Relaxed crystal structures

KSrBr3 (R-3), relaxed in r2SCAN+rVV10:
{"group": "R-3", "cell": {"a": 7.911, "c": 21.128}, "sites": [["K", "6c", 0, 0, 0.1412], ["Sr", "6c", 0, 0, 0.3446], ["Br", "18f", 0.0218, 0.3835, 0.9185]]}

KCaI3 (R-3), relaxed in r2SCAN+rVV10:
{"group": "R-3", "cell": {"a": 8.127, "c": 22.971}, "sites": [["K", "6c", 0, 0, 0.1462], ["Ca", "6c", 0, 0, 0.3374], ["I", "18f", 0.0072, 0.3778, 0.9212]]}

TlCaI3 (R-3), relaxed in r2SCAN+rVV10:
{"group": "R-3", "cell": {"a": 8.066, "c": 23.202}, "sites": [["Tl", "6c", 0, 0, 0.1483], ["Ca", "6c", 0, 0, 0.3362], ["I", "18f", 0.0048, 0.3728, 0.922]]}

RbGeBr3 (R-3), relaxed in r2SCAN+rVV10:
{"group": "R-3", "cell": {"a": 7.51, "c": 22.678}, "sites": [["Rb", "6c", 0, 0, 0.1215], ["Ge", "6c", 0, 0, 0.3035], ["Br", "18f", 0.0098, 0.4564, 0.9106]]}

KGeBr3 (R-3), relaxed in r2SCAN+rVV10:
{"group": "R-3", "cell": {"a": 7.577, "c": 21.506}, "sites": [["K", "6c", 0, 0, 0.1289], ["Ge", "6c", 0, 0, 0.312], ["Br", "18f", 0.0235, 0.4192, 0.9143]]}

TlSrI3 (R-3), relaxed in r2SCAN+rVV10:
{"group": "R-3", "cell": {"a": 8.447, "c": 22.713}, "sites": [["Tl", "6c", 0, 0, 0.1432], ["Sr", "6c", 0, 0, 0.3401], ["I", "18f", 0.0131, 0.3802, 0.9163]]}

CsSrI3 (R-3), relaxed in r2SCAN+rVV10:
{"group": "R-3", "cell": {"a": 8.667, "c": 24.01}, "sites": [["Cs", "6c", 0, 0, 0.13], ["Sr", "6c", 0, 0, 0.3364], ["I", "18f", 0.0057, 0.416, 0.9172]]}

RbSrI3 (R-3), relaxed in r2SCAN+rVV10:
{"group": "R-3", "cell": {"a": 8.569, "c": 23.429}, "sites": [["Rb", "6c", 0, 0, 0.1385], ["Sr", "6c", 0, 0, 0.3388], ["I", "18f", 0.0106, 0.3924, 0.9179]]}

RbMgI3 (R-3), relaxed in r2SCAN+rVV10:
{"group": "R-3", "cell": {"a": 7.678, "c": 24.436}, "sites": [["Rb", "6c", 0, 0, 0.1545], ["Mg", "6c", 0, 0, 0.3343], ["I", "18f", 0.0007, 0.3696, 0.9322]]}

RbCaI3 (R-3), relaxed in r2SCAN+rVV10:
{"group": "R-3", "cell": {"a": 8.252, "c": 23.543}, "sites": [["Rb", "6c", 0, 0, 0.1408], ["Ca", "6c", 0, 0, 0.336], ["I", "18f", 0.0047, 0.3932, 0.9218]]}

LiGeBr3 (R-3), relaxed in PBEsol:
{"group": "R-3", "cell": {"a": 6.901, "c": 18.817}, "sites": [["Li", "6c", 0, 0, 0.1521], ["Ge", "6c", 0, 0, 0.3375], ["Br", "18f", 0.0233, 0.3551, 0.9139]]}

NaGeBr3 (R-3), relaxed in r2SCAN+rVV10:
{"group": "R-3", "cell": {"a": 7.273, "c": 19.904}, "sites": [["Na", "6c", 0, 0, 0.1428], ["Ge", "6c", 0, 0, 0.3242], ["Br", "18f", 0.0306, 0.377, 0.9164]]}

LiGeBr3 (Pna21), relaxed in r2SCAN+rVV10:
{"group": "Pna2_1", "cell": {"a": 7.748, "b": 6.706, "c": 9.863}, "sites": [["Li", "4a", -0.0058, 0.5017, 0], ["Ge", "4a", 0.0794, 0.0122, 0.184], ["Br", "4a", 0.4516, 0.1444, 0.2506], ["Br", "4a", 0.3149, 0.6615, 0.0709], ["Br", "4a", 0.3376, 0.6515, 0.4516]]}
